Relaxed structures from a DFT study of the aqueous cleavage of the Hf-O bond of Hf(OH)3-OY(OH)2(H2O) (a cluster model of doped or mixed HfO2) by HCl; 3 further explicit waters, its parts already together

They can include metastable forms and fragments. Learned potentials proposed many of the starting structures.

The reactants' complex (1 Cl, 14 H, 1 Hf, 10 O and 1 Y atoms, singlet), relaxed in B3LYP-D4 in a continuum of water:
27
pbc="F F F"
O -0.724 -3.398 0.448
Y 0.396 -1.54 -0.615
O 0.852 -1.051 1.65
O 2.046 -2.66 -1.25
O 0.972 0.617 -0.977
Hf 0.426 2.438 0.061
O 1.269 1.546 1.712
O -1.508 1.919 -0.407
O 1.609 3.342 -1.322
Cl -1.923 -1.899 2.95
O -0.701 -1.737 -2.717
O -0.068 4.107 1
O -1.793 -0.685 -0.071
H -1.167 -3.117 1.288
H 1.02 -0.065 1.76
H 2.737 -3.248 -1.569
H 1.625 0.731 -1.683
H -0.169 -4.158 0.683
H -2.23 2.478 -0.084
H 1.723 4.302 -1.289
H 1.2 1.987 2.571
H -0.183 -1.89 -3.524
H -1.413 -1.125 -2.964
H 0.074 -1.262 2.216
H -0.282 4.943 1.423
H -2.014 -0.889 0.862
H -1.775 0.315 -0.154

The products' complex (1 Cl, 14 H, 1 Hf, 10 O and 1 Y atoms, singlet), relaxed in B3LYP-D4 in a continuum of water:
27
pbc="F F F"
O -2.338 -1.714 -3.072
Y -1.032 -0.839 -1.648
O 0.974 -0.643 -2.892
O -2.59 -0.302 0.026
O -0.113 -2.312 -0.356
Hf 0.458 0.6 2.274
O 0.198 2.113 0.899
O -1.586 0.369 2.35
O 1.67 1.765 3.396
Cl 0.49 -1.102 4.214
O -0.597 1.466 -1.48
O 1.413 -0.602 1.004
O 2.72 0.336 -1.151
H -2.831 -1.325 -3.807
H 1.311 -1.445 -3.319
H -2.235 -0.031 0.933
H -0.596 -2.972 0.159
H 1.887 1.568 4.317
H -1.979 -0.157 3.061
H -3.303 0.32 -0.187
H -0.165 2.966 1.179
H -0.28 1.763 -0.561
H 0.026 1.843 -2.119
H 1.714 -0.299 -2.307
H 0.876 -1.323 0.557
H 3.607 -0.054 -1.163
H 2.298 0.012 -0.307

An intermediate (1 Cl, 14 H, 1 Hf, 10 O and 1 Y atoms, singlet), relaxed in B3LYP-D4 in a continuum of water:
27
pbc="F F F"
O 1.385 -1.767 1.153
Y 0.005 0.067 1.722
O -1.615 -0.339 3.457
O 1.225 0.776 3.299
O 1.042 0.943 -0.084
Hf 0.636 0.263 -2.106
O 2.255 1.43 -2.634
O 1.594 -1.449 -1.439
O -1.207 -0.722 -1.738
Cl -0.961 2.393 -2.134
O -1.51 1.778 1.004
O 0.399 -0.206 -4.086
O -1.565 -1.388 0.697
H 1.525 -1.724 0.149
H -1.621 0.209 4.258
H 1.371 0.726 4.25
H 1.245 1.887 -0.003
H 2.27 -1.771 1.55
H 1.471 -2.264 -1.946
H -2.017 -0.293 -2.046
H 2.432 1.679 -3.551
H -1.432 2.002 0.048
H -2.459 1.706 1.19
H -2.546 -0.513 3.244
H 1.007 0.121 -4.763
H -1.468 -1.202 -0.308
H -1.459 -2.343 0.818
